Relaxed point defects in NbSbRu (F-43m)

Each is one defect in a periodic cell, named by the atoms that it adds and removes. Nearby atoms may have rearranged, and its site needn't be the most stable one. Unless it was free, the lattice is the bulk crystal's, which may come from another functional.

One interstitial Nb atom (Nb37Ru36Sb36, charge +4, atomic moments summing to 0.9 μB), relaxed in r2SCAN:
109
Lattice="0 -6.1613 12.3227 12.3227 0 6.1613 -6.1613 12.3227 0" pbc="T T T"
Sb -3.079 6.165 0.034
Ru 1.533 1.552 1.547
Ru -1.528 4.626 1.545
Sb -0.008 0.005 3.061
Nb 3.086 0.01 3.082
Sb 6.156 0 3.08
Nb 0.008 3.082 3.058
Sb 3.089 3.084 3.072
Nb -3.075 6.167 3.092
Sb -0.009 6.175 3.091
Sb -3.082 9.244 3.102
Nb -0.002 9.247 3.09
Ru 1.537 -1.532 4.63
Ru 4.627 1.558 4.621
Ru 1.568 4.653 4.597
Ru -1.54 7.71 4.64
Ru 4.621 7.711 4.617
Ru 1.536 10.788 4.619
Ru -1.541 1.543 4.66
Nb 0.072 -0.065 6.094
Sb 9.246 -0.001 6.149
Sb 0.072 3.164 6.078
Sb 3.112 0.013 6.161
Nb 6.175 0.002 6.157
Nb 12.318 -0.001 6.164
Nb 3.114 3.082 6.162
Sb 6.181 3.079 6.16
Nb 9.255 3.074 6.161
Sb -3.084 6.189 6.174
Nb 0 6.193 6.168
Sb 3.09 6.17 6.168
Nb 6.163 6.168 6.166
Nb -3.075 9.248 6.176
Nb 3.076 9.244 6.159
Sb 6.15 9.238 6.172
Sb 0 9.26 6.165
Ru 4.618 -1.526 7.704
Ru 1.508 1.535 7.691
Ru 7.718 1.543 7.698
Nb -1.519 1.562 7.724
Ru -1.553 4.593 7.699
Ru 4.63 4.614 7.693
Ru -4.628 7.705 7.718
Ru 1.531 7.7 7.692
Ru 7.705 7.712 7.713
Ru 4.613 10.786 7.706
Nb -0.002 -3.106 9.245
Sb 3.084 -3.073 9.238
Nb 3.108 0.002 9.24
Sb 6.169 0.004 9.229
Nb 9.24 -0.009 9.223
Sb 3.095 3.076 9.236
Nb 6.169 3.075 9.237
Sb 9.252 3.077 9.223
Nb -3.082 6.186 9.249
Sb -0.008 6.176 9.238
Nb 3.084 6.159 9.241
Sb 6.158 6.162 9.241
Nb -0.006 9.235 9.235
Sb 3.078 9.229 9.231
Nb 6.154 9.24 9.247
Sb 0.073 -0.083 9.318
Sb -3.173 3.158 9.318
Nb 0.07 3.151 9.314
Ru 1.564 -1.559 10.809
Ru 7.672 -1.572 10.751
Ru -1.555 1.533 10.751
Ru 4.622 1.532 10.774
Ru -4.652 4.649 10.814
Ru 1.552 4.636 10.798
Ru 7.7 4.625 10.784
Ru -1.554 7.698 10.774
Ru 4.617 7.699 10.785
Sb 9.165 -0.079 12.245
Sb -0.006 -3.087 12.319
Nb 3.081 -3.082 12.325
Sb 6.148 -3.093 12.317
Nb 9.233 -3.105 12.315
Sb 3.079 0.009 12.33
Nb 6.147 -0.012 12.315
Sb -0.016 3.078 12.338
Nb 3.076 3.075 12.328
Sb 6.136 3.068 12.326
Nb 9.172 3.15 12.257
Sb -3.082 6.17 12.335
Nb -0.006 6.161 12.329
Sb 3.083 6.158 12.333
Nb 6.154 6.155 12.33
Sb 6.151 9.22 12.331
Nb 0 0.001 12.351
Nb -3.083 3.08 12.356
Ru 7.695 -4.62 13.858
Ru 4.624 -1.534 13.853
Ru 10.779 -1.502 13.862
Ru 1.525 1.54 13.861
Ru 7.736 1.539 13.861
Ru -1.556 4.618 13.87
Ru 4.615 4.608 13.869
Nb 6.162 -3.083 15.392
Sb 9.245 -3.105 15.389
Nb 3.08 0.002 15.401
Sb 6.136 0.004 15.396
Sb 3.061 3.076 15.404
Nb 6.129 3.076 15.408
Nb 3.074 6.152 15.405
Sb 6.147 6.153 15.398
Nb 9.172 -0.067 15.473
Ru 10.785 -4.617 16.934
Ru 7.71 -1.533 16.94

One interstitial Ru atom (Nb36Ru37Sb36, charge +3, atomic moments summing to 0.9 μB), relaxed in r2SCAN:
109
Lattice="0 -6.1613 12.3227 12.3227 0 6.1613 -6.1613 12.3227 0" pbc="T T T"
Sb -3.067 6.172 0.009
Ru -1.531 4.624 1.541
Ru 1.533 1.55 1.555
Sb -0.009 0.005 3.083
Nb 3.087 -0.001 3.086
Nb 0.01 3.085 3.068
Sb 3.096 3.081 3.074
Nb -3.076 6.163 3.082
Sb -0.002 6.172 3.081
Sb -3.07 9.234 3.084
Nb 0.005 9.245 3.082
Ru 1.552 -1.553 4.611
Ru 4.627 1.551 4.625
Ru 1.57 4.647 4.597
Ru -1.534 7.7 4.634
Ru 4.629 7.71 4.616
Ru 1.541 10.786 4.619
Ru -1.539 1.546 4.677
Nb 0.05 -0.048 6.113
Sb 0.06 3.146 6.099
Sb 3.083 0.01 6.163
Nb 6.168 -0.001 6.16
Sb 9.243 0.002 6.153
Nb 12.31 0.01 6.179
Nb 3.104 3.082 6.161
Sb 6.174 3.075 6.165
Nb 9.251 3.079 6.165
Sb -3.075 6.167 6.175
Nb 0.007 6.177 6.163
Sb 3.093 6.169 6.165
Nb 6.167 6.164 6.164
Nb -3.076 9.238 6.163
Nb 3.08 9.243 6.161
Sb 6.151 9.246 6.173
Sb -0.001 9.253 6.162
Ru 4.614 -1.529 7.699
Ru -1.52 1.543 7.696
Ru 1.488 1.544 7.7
Ru 7.716 1.542 7.704
Ru -1.539 4.567 7.703
Ru 4.626 4.612 7.695
Ru -4.625 7.702 7.709
Ru 1.53 7.695 7.692
Ru 7.707 7.706 7.7
Ru 4.612 10.789 7.71
Nb 0.007 -3.094 9.247
Sb 3.088 -3.084 9.238
Nb 3.096 -0.003 9.244
Sb 6.161 0 9.23
Nb 9.237 -0.009 9.233
Sb 3.087 3.071 9.236
Nb 6.169 3.078 9.242
Sb 9.255 3.075 9.238
Sb -0.007 6.159 9.238
Nb 3.087 6.157 9.244
Sb 6.158 6.165 9.237
Nb -0.008 9.226 9.231
Sb 3.076 9.228 9.232
Nb 6.164 9.239 9.244
Sb 0.063 -0.065 9.306
Sb -3.147 3.148 9.311
Nb 0.051 3.126 9.294
Nb -3.088 6.168 9.254
Ru -1.541 1.541 10.724
Ru 1.569 -1.562 10.806
Ru 7.674 -1.569 10.753
Ru 4.626 1.536 10.778
Ru 1.554 4.629 10.793
Ru 7.697 4.63 10.775
Ru -4.65 4.652 10.814
Ru -1.546 7.691 10.778
Ru 4.62 7.704 10.787
Sb 0 -3.085 12.323
Nb 3.09 -3.089 12.332
Sb 6.153 -3.093 12.316
Nb 9.238 -3.095 12.315
Sb 12.314 -3.084 12.332
Sb 9.178 -0.069 12.255
Nb 0.013 -0.003 12.335
Sb 3.088 0.004 12.329
Nb 6.161 -0.01 12.315
Nb -3.088 3.09 12.337
Sb -0.011 3.074 12.323
Nb 3.089 3.078 12.326
Sb 6.162 3.068 12.33
Nb 9.199 3.129 12.277
Sb -3.085 6.17 12.338
Nb 0.002 6.158 12.329
Sb 3.087 6.157 12.33
Nb 6.161 6.16 12.325
Ru 7.705 -4.616 13.859
Ru 4.634 -1.532 13.858
Ru 10.785 -1.482 13.863
Ru 1.536 1.542 13.857
Ru 7.768 1.542 13.863
Ru -1.541 4.62 13.863
Ru 4.627 4.612 13.866
Sb 6.163 -6.16 15.403
Nb 6.17 -3.082 15.398
Sb 9.253 -3.086 15.388
Nb 3.093 0.007 15.401
Sb 6.161 0.012 15.394
Nb 9.201 -0.044 15.449
Sb 3.075 3.08 15.402
Nb 6.155 3.087 15.413
Nb 3.082 6.159 15.403
Sb 6.15 6.163 15.405
Ru 10.783 -4.61 16.938
Ru 7.706 -1.541 16.945

One interstitial Ru atom (Nb36Ru37Sb36, charge +4, atomic moments summing to 1.8 μB), relaxed in r2SCAN:
109
Lattice="0 -6.1613 12.3227 12.3227 0 6.1613 -6.1613 12.3227 0" pbc="T T T"
Sb -3.071 6.169 0.013
Ru -1.531 4.624 1.542
Ru 1.533 1.549 1.551
Sb -0.012 0.009 3.077
Nb 3.087 0.005 3.086
Sb 6.161 0 3.08
Nb 0.01 3.087 3.069
Sb 3.093 3.084 3.072
Nb -3.076 6.163 3.086
Sb -0.005 6.173 3.084
Sb -3.076 9.237 3.095
Nb 0.003 9.246 3.086
Ru 1.54 -1.541 4.623
Ru 4.624 1.553 4.621
Ru 1.569 4.648 4.597
Ru -1.538 7.703 4.638
Ru 4.628 7.709 4.612
Ru 1.539 10.784 4.619
Ru -1.538 1.547 4.684
Nb 0.051 -0.045 6.114
Sb 0.061 3.148 6.101
Sb 3.092 0.015 6.164
Nb 6.17 0 6.159
Sb 9.245 0.001 6.152
Nb 12.316 0.001 6.171
Nb 3.105 3.086 6.158
Sb 6.173 3.075 6.165
Nb 9.251 3.077 6.164
Sb -3.077 6.17 6.175
Nb 0.006 6.178 6.164
Sb 3.093 6.171 6.164
Nb 6.168 6.164 6.163
Nb -3.075 9.242 6.17
Nb 3.081 9.245 6.158
Sb 6.151 9.24 6.172
Sb -0.002 9.254 6.165
Ru 4.615 -1.527 7.7
Ru -1.527 1.547 7.717
Ru 1.486 1.543 7.698
Ru 7.717 1.542 7.702
Ru -1.541 4.567 7.705
Ru 4.628 4.613 7.693
Ru -4.624 7.703 7.715
Ru 1.531 7.695 7.692
Ru 7.709 7.711 7.705
Ru 4.614 10.788 7.708
Nb 0.004 -3.096 9.248
Sb 3.086 -3.078 9.237
Nb 3.099 0 9.243
Sb 6.164 0.001 9.229
Nb 9.238 -0.01 9.232
Sb 3.088 3.074 9.235
Nb 6.17 3.078 9.24
Sb 9.255 3.073 9.238
Nb -3.081 6.174 9.249
Sb -0.006 6.163 9.237
Nb 3.086 6.158 9.242
Sb 6.159 6.165 9.238
Nb -0.007 9.229 9.231
Sb 3.075 9.229 9.231
Nb 6.158 9.243 9.248
Sb 0.063 -0.064 9.303
Sb -3.146 3.145 9.301
Nb 0.056 3.13 9.297
Ru -1.545 1.542 10.727
Ru 1.565 -1.56 10.807
Ru 7.675 -1.57 10.753
Ru 4.625 1.535 10.776
Ru -4.647 4.645 10.811
Ru 1.551 4.629 10.792
Ru 7.699 4.627 10.779
Ru -1.551 7.693 10.774
Ru 4.619 7.703 10.786
Sb -0.004 -3.086 12.323
Nb 3.086 -3.086 12.328
Sb 6.152 -3.093 12.314
Nb 9.235 -3.095 12.314
Sb 12.312 -3.09 12.337
Sb 9.177 -0.07 12.253
Nb 0.006 -0.001 12.339
Sb 3.086 0.007 12.328
Nb 6.16 -0.011 12.313
Nb -3.082 3.084 12.345
Sb -0.011 3.077 12.326
Nb 3.085 3.077 12.325
Sb 6.156 3.067 12.328
Nb 9.195 3.131 12.274
Sb -3.081 6.168 12.336
Nb -0.001 6.158 12.329
Sb 3.085 6.157 12.33
Nb 6.159 6.159 12.326
Ru 7.701 -4.618 13.858
Ru 4.631 -1.533 13.854
Ru 10.785 -1.48 13.864
Ru 1.531 1.541 13.855
Ru 7.766 1.542 13.862
Ru -1.551 4.615 13.868
Ru 4.623 4.608 13.866
Nb 6.168 -3.081 15.395
Sb 9.253 -3.089 15.385
Nb 3.091 0.005 15.398
Sb 6.157 0.009 15.391
Sb 3.07 3.078 15.401
Nb 6.145 3.082 15.408
Nb 3.079 6.157 15.403
Sb 6.15 6.158 15.399
Nb 9.195 -0.047 15.451
Ru 10.786 -4.615 16.936
Ru 7.705 -1.542 16.943

One Nb vacancy (Nb35Ru36Sb36, charge -5), relaxed in r2SCAN:
107
Lattice="0 -6.1613 12.3227 12.3227 0 6.1613 -6.1613 12.3227 0" pbc="T T T"
Ru -1.523 4.632 1.524
Ru 1.658 1.664 1.656
Sb 0.006 -0.004 2.94
Nb 3.076 0.024 3.072
Sb 6.152 0.006 3.086
Nb 0.033 3.076 3.065
Sb 3.128 3.137 3.13
Nb -3.076 6.161 3.063
Sb 0.005 6.161 3.081
Nb 3.097 6.196 3.101
Sb -3.091 9.25 3.07
Nb -0.001 9.26 3.085
Ru 1.532 -1.529 4.622
Ru -1.521 1.53 4.605
Ru 4.65 1.572 4.646
Ru 1.561 4.654 4.645
Ru -1.545 7.707 4.618
Ru 4.632 7.719 4.639
Ru 1.53 10.801 4.638
Nb 0.008 -0.007 6.116
Sb 3.099 -0.001 6.147
Nb -3.061 3.066 6.125
Sb 0.018 3.07 6.136
Nb 9.26 3.079 6.134
Nb 6.193 0.004 6.167
Sb 9.372 0.003 6.162
Nb 3.101 3.092 6.178
Sb 6.186 3.114 6.173
Sb -3.081 6.155 6.161
Nb 0.001 6.161 6.16
Sb 3.092 6.185 6.181
Nb 6.168 6.203 6.168
Nb -3.099 9.237 6.159
Sb -0.001 9.241 6.166
Nb 3.086 9.256 6.192
Sb 6.164 9.376 6.167
Ru 4.611 -1.549 7.71
Ru 1.559 1.54 7.692
Ru 7.701 1.536 7.69
Ru -1.518 4.6 7.671
Ru 4.622 4.631 7.721
Ru -4.639 7.685 7.693
Ru 1.509 7.679 7.723
Ru 7.692 7.7 7.694
Ru 4.502 10.664 7.82
Nb -0.026 -3.095 9.244
Sb 3.058 -3.1 9.247
Sb 0.01 -0.024 9.209
Nb 3.078 -0.018 9.247
Sb 6.163 -0.003 9.238
Nb 9.25 -0.025 9.224
Sb -3.032 3.033 9.186
Nb 0.017 3.062 9.229
Sb 3.087 3.071 9.249
Nb 6.179 3.075 9.24
Sb 9.262 3.075 9.22
Nb -3.096 6.131 9.246
Nb 6.136 9.248 9.237
Sb -0.026 6.141 9.252
Nb 3.07 6.142 9.261
Sb 6.162 6.174 9.261
Nb -0.036 9.221 9.255
Sb 3.024 9.191 9.288
Ru -4.504 4.501 10.662
Ru 7.666 -1.556 10.794
Ru 1.531 -1.536 10.786
Ru -1.516 1.513 10.753
Ru 4.621 1.541 10.782
Ru 1.53 4.603 10.784
Ru 7.712 4.612 10.773
Ru -1.557 7.684 10.794
Ru 4.592 7.676 10.81
Sb 0.001 -3.21 12.318
Nb 3.064 -3.09 12.349
Sb 6.122 -3.081 12.325
Nb 9.222 -3.088 12.321
Sb -3.074 0.007 12.316
Nb 0.007 -0.032 12.318
Sb 3.076 -0.003 12.325
Nb 6.159 0.001 12.321
Sb 9.24 -0.004 12.283
Nb -3.088 3.084 12.296
Sb -0.015 3.06 12.323
Nb 3.087 3.083 12.339
Sb 6.163 3.084 12.325
Sb 3.046 6.149 12.346
Sb -3.222 6.155 12.325
Nb -0.043 6.153 12.328
Sb 6.154 9.234 12.314
Nb 6.157 6.154 12.353
Ru 10.766 -1.528 13.825
Ru 7.717 1.53 13.827
Ru 7.665 -4.603 13.852
Ru 4.635 -1.503 13.877
Ru 1.549 1.55 13.873
Ru -1.54 4.631 13.853
Ru 4.625 4.632 13.86
Nb 6.161 -3.061 15.41
Sb 9.194 -3.034 15.354
Sb 6.165 0.038 15.403
Nb 9.25 0 15.381
Sb 3.085 3.102 15.422
Nb 6.187 3.096 15.411
Nb 3.085 6.185 15.419
Sb 6.157 6.158 15.533
Ru 10.667 -4.502 16.827
Ru 7.693 -1.502 16.926

One Nb vacancy (Nb35Ru36Sb36, charge -4, atomic moments summing to 0.9 μB), loosely relaxed in r2SCAN:
107
Lattice="0 -6.1613 12.3227 12.3227 0 6.1613 -6.1613 12.3227 0" pbc="T T T"
Ru -1.528 4.628 1.531
Ru 1.601 1.594 1.585
Sb -0.001 -0.011 2.992
Nb 3.077 -0.001 3.07
Sb 6.159 0.003 3.086
Nb 0.011 3.069 3.061
Sb 3.094 3.1 3.092
Nb -3.079 6.158 3.069
Sb 0.004 6.158 3.079
Nb 3.094 6.184 3.096
Sb -3.086 9.235 3.075
Nb 0.009 9.253 3.092
Ru 1.541 -1.535 4.621
Ru -1.526 1.538 4.606
Ru 4.632 1.564 4.627
Ru 1.557 4.634 4.625
Ru -1.539 7.7 4.621
Ru 4.632 7.715 4.634
Ru 1.536 10.801 4.64
Nb 0.008 -0.007 6.127
Sb 3.096 -0.001 6.148
Nb -3.067 3.07 6.136
Sb 0.015 3.07 6.14
Nb 9.249 3.079 6.135
Nb 6.191 0.004 6.162
Sb 9.371 0.004 6.164
Nb 3.094 3.085 6.166
Sb 6.174 3.105 6.164
Sb -3.08 6.154 6.161
Nb 0.007 6.158 6.157
Sb 3.086 6.178 6.171
Nb 6.165 6.197 6.167
Nb -3.091 9.234 6.16
Sb 0.003 9.241 6.165
Nb 3.093 9.258 6.197
Sb 6.163 9.363 6.17
Ru 4.616 -1.546 7.705
Ru 1.556 1.539 7.692
Ru 7.695 1.536 7.687
Ru -1.52 4.603 7.674
Ru 4.617 4.626 7.713
Ru -4.632 7.688 7.692
Ru 1.514 7.68 7.719
Ru 7.695 7.695 7.696
Ru 4.513 10.675 7.825
Nb -0.021 -3.094 9.24
Sb 3.064 -3.094 9.236
Sb 0.009 -0.021 9.214
Nb 3.082 -0.012 9.243
Sb 6.161 -0.001 9.237
Nb 9.243 -0.022 9.226
Sb -3.039 3.043 9.199
Nb 0.013 3.064 9.231
Sb 3.085 3.072 9.246
Nb 6.174 3.075 9.237
Sb 9.248 3.074 9.222
Nb -3.09 6.139 9.243
Sb -0.02 6.142 9.249
Nb -0.025 9.228 9.247
Nb 6.141 9.242 9.238
Nb 3.073 6.142 9.257
Sb 6.158 6.168 9.257
Sb 3.031 9.195 9.287
Ru -4.502 4.526 10.691
Ru 7.669 -1.552 10.792
Ru 1.539 -1.536 10.782
Ru -1.519 1.515 10.76
Ru 4.621 1.542 10.784
Ru 1.533 4.605 10.786
Ru 7.707 4.612 10.777
Ru -1.55 7.695 10.784
Ru 4.596 7.677 10.808
Sb -0.006 -3.161 12.311
Nb 3.066 -3.093 12.323
Sb 6.131 -3.082 12.324
Nb 9.226 -3.087 12.321
Sb -3.078 0.002 12.315
Nb 0.009 -0.025 12.321
Sb 3.076 -0.001 12.324
Nb 6.157 -0.001 12.321
Sb 9.238 -0.001 12.289
Nb -3.084 3.078 12.306
Sb -0.01 3.061 12.324
Nb 3.089 3.084 12.34
Sb 6.162 3.083 12.328
Sb -3.146 6.148 12.321
Sb 3.057 6.148 12.347
Nb -0.026 6.154 12.329
Sb 6.156 9.234 12.314
Nb 6.159 6.155 12.352
Ru 10.768 -1.526 13.828
Ru 7.713 1.532 13.835
Ru 7.67 -4.607 13.852
Ru 4.619 -1.522 13.871
Ru 1.549 1.548 13.873
Ru -1.536 4.621 13.865
Ru 4.631 4.629 13.868
Nb 6.154 -3.068 15.405
Sb 9.197 -3.035 15.358
Sb 6.158 0.03 15.397
Nb 9.246 0.004 15.385
Sb 3.088 3.1 15.423
Nb 6.192 3.1 15.421
Nb 3.091 6.19 15.425
Sb 6.16 6.162 15.526
Ru 10.677 -4.496 16.837
Ru 7.687 -1.507 16.925
